Relaxed structures: Hg0.4375Cd0.5625S/MgS0.4375Se0.5625 on InP(001)

Each layer is strained to the substrate's lattice, and an alloy is one quasirandom cell.

A superlattice of the two layers (Cd14Hg10Mg24S33Se15), relaxed in r2SCAN:
96
Lattice="8.3226 0 0 0 8.3226 0 0 0 34.7177" pbc="T T T"
Hg 8.312 0.033 0.715
Hg 0.002 4.128 0.689
Cd 4.152 4.155 0.72
Cd 4.165 0.006 0.752
S 6.238 0.006 2.219
S 2.081 4.169 2.193
S 6.236 4.152 2.185
S 2.079 8.318 2.207
Hg 2.09 2.086 3.682
Cd 6.247 2.088 3.668
Cd 2.073 6.241 3.669
Cd 6.247 6.231 3.654
S 8.31 2.096 5.148
S 4.164 6.24 5.122
S 8.318 6.217 5.126
S 4.187 2.085 5.159
Cd 4.168 4.172 6.604
Cd 8.32 4.162 6.624
Cd 4.164 8.314 6.594
Hg 8.312 8.312 6.604
S 2.088 4.162 8.063
S 6.239 4.181 8.079
S 2.093 8.321 8.071
S 6.222 8.306 8.089
Hg 2.085 2.083 9.559
Hg 6.233 2.084 9.553
Hg 2.094 6.238 9.564
Cd 6.239 6.239 9.565
S 8.319 2.085 11.044
S 8.314 6.238 11.028
S 4.16 2.085 11.064
S 4.181 6.238 11.054
Cd 4.166 4.164 12.519
Hg 8.308 4.167 12.537
Cd 4.16 8.32 12.505
Hg 8.315 8.317 12.523
S 2.094 4.179 13.992
S 6.218 4.168 14.027
S 2.095 8.306 13.984
S 6.219 8.316 13.997
Hg 2.087 2.079 15.457
Cd 6.243 2.065 15.457
Cd 2.092 6.245 15.472
Cd 6.227 6.257 15.485
S 8.312 2.064 16.938
S 0.005 6.26 16.928
S 4.178 2.065 16.952
S 4.152 6.259 16.967
Mg 4.166 4.154 18.234
Mg 8.317 4.166 18.202
Mg 4.108 0.01 18.293
Mg 0.053 8.32 18.262
S 2.068 0.012 19.668
Se 6.254 0.012 19.701
Se 2.068 4.149 19.676
Se 6.254 4.149 19.706
Mg 2.021 2.018 21.096
Mg 2.077 6.305 21.051
Mg 6.301 2.077 21.208
Mg 6.244 6.245 21.159
S 0.039 2.071 22.555
Se 4.121 2.072 22.568
Se 0.039 6.251 22.587
Se 4.122 6.251 22.584
Mg 0.068 0.076 23.981
Mg 0.077 4.085 23.964
Mg 4.088 4.155 24.047
Mg 4.091 0.006 24.061
S 2.053 0.025 25.423
Se 6.266 0.025 25.407
S 2.054 4.137 25.42
Se 6.269 4.136 25.408
Mg 2.008 6.242 26.71
Mg 2.073 2.082 26.782
Mg 6.311 6.248 26.841
Mg 6.247 2.072 26.914
S 0.041 2.069 28.173
S 4.12 2.069 28.16
S 0.041 6.255 28.178
Se 4.119 6.256 28.17
Mg 0.078 0.005 29.522
Mg 4.138 4.091 29.537
Mg 0.024 4.158 29.471
Mg 4.084 0.075 29.589
Se 6.263 0.031 30.945
S 2.059 0.03 30.983
Se 2.058 4.133 31.003
Se 6.263 4.131 30.953
Mg 2.093 6.311 32.344
Mg 2.002 2.013 32.445
Mg 6.227 6.246 32.379
Mg 6.319 2.076 32.483
Se 4.152 2.067 33.84
Se 0.007 6.254 33.814
Se 4.152 6.255 33.845
S 0.008 2.068 33.855
